Relaxed crystal structures

K2SeF6 (P-3m1), relaxed in r2SCAN:
{"group": "P-3m1", "cell": {"a": 5.794, "c": 4.619}, "sites": [["K", "2d", "1/3", "2/3", 0.2898], ["Se", "1a", 0, 0, 0], ["F", "6i", 0.1628, 0.8372, 0.7709]]}

K2Se (Fm-3m), relaxed in r2SCAN:
{"group": "Fm-3m", "cell": {"a": 7.682}, "sites": [["K", "8c", 0.25, 0.25, 0.25], ["Se", "4a", 0, 0, 0]]}

K4ZrSe4 (P-43m), relaxed in r2SCAN:
{"group": "P-43m", "cell": {"a": 6.753}, "sites": [["K", "4e", 0.7117, 0.7117, 0.7117], ["Zr", "1a", 0, 0, 0], ["Se", "4e", 0.2166, 0.2166, 0.2166]]}

K2ZrSe3 (C2/m), relaxed in r2SCAN:
{"group": "C2/m", "cell": {"a": 14.468, "b": 7.182, "c": 9.926, "beta": 125.09}, "sites": [["K", "4i", 0.163, 0, 0.8023], ["K", "4i", 0.4191, 0, 0.6345], ["Zr", "4i", 0.1315, 0, 0.1941], ["Se", "4i", 0.3152, 0, 0.2265], ["Se", "4i", 0.1365, 0, 0.4478], ["Se", "4g", 0, 0.2619, 0]]}

K4TaSe4F (P-43m), relaxed in r2SCAN:
{"group": "P-43m", "cell": {"a": 6.906}, "sites": [["K", "4e", 0.7052, 0.7052, 0.7052], ["Ta", "1a", 0, 0, 0], ["Se", "4e", 0.2008, 0.2008, 0.2008], ["F", "1b", 0.5, 0.5, 0.5]]}

K4NbSe4F (P-43m), relaxed in r2SCAN:
{"group": "P-43m", "cell": {"a": 6.904}, "sites": [["K", "4e", 0.7054, 0.7054, 0.7054], ["Nb", "1a", 0, 0, 0], ["Se", "4e", 0.2013, 0.2013, 0.2013], ["F", "1b", 0.5, 0.5, 0.5]]}

K3NbSe4 (I-43m), relaxed in r2SCAN:
{"group": "I-43m", "cell": {"a": 8.042}, "sites": [["K", "6b", 0, 0.5, 0.5], ["Nb", "2a", 0, 0, 0], ["Se", "8c", 0.1735, 0.1735, 0.1735]]}

K4SeS (P4/mmm), relaxed in r2SCAN:
{"group": "P4/mmm", "cell": {"a": 5.332, "c": 7.552}, "sites": [["K", "4i", 0, 0.5, 0.243], ["S", "1a", 0, 0, 0], ["Se", "1d", 0.5, 0.5, 0.5]]}

K4SeS (I41/amd), relaxed in r2SCAN:
{"group": "I4_1/amd", "origin": 1, "cell": {"a": 7.547, "c": 15.07}, "sites": [["K", "16f", 0.2418, 0.25, 0.125], ["S", "4a", 0, 0, 0], ["Se", "4b", 0, 0, 0.5]]}

K4SeS (R-3m), relaxed in r2SCAN:
{"group": "R-3m", "cell": {"a": 5.335, "c": 26.132}, "sites": [["K", "6c", 0, 0, 0.1225], ["K", "6c", 0, 0, 0.3725], ["S", "3a", 0, 0, 0], ["Se", "3b", 0, 0, 0.5]]}
